Relaxed crystal structures

Hf5Rh3 (P4/mmm), relaxed in r2SCAN:
{"group": "P4/mmm", "cell": {"a": 3.265, "c": 13.723}, "sites": [["Hf", "1a", 0, 0, 0], ["Hf", "2g", 0, 0, 0.2363], ["Hf", "2h", 0.5, 0.5, 0.3813], ["Rh", "1b", 0, 0, 0.5], ["Rh", "2h", 0.5, 0.5, 0.1125]]}

Hf3Sb3H (Cmcm), no spin, relaxed in r2SCAN:
{"group": "Cmcm", "cell": {"a": 3.839, "b": 10.384, "c": 13.89}, "sites": [["Hf", "4c", 0, 0.1158, 0.25], ["Hf", "8f", 0, 0.4303, 0.1069], ["Sb", "4c", 0, 0.8275, 0.25], ["Sb", "8f", 0, 0.1408, 0.0484], ["H", "4c", 0, 0.5372, 0.25]]}
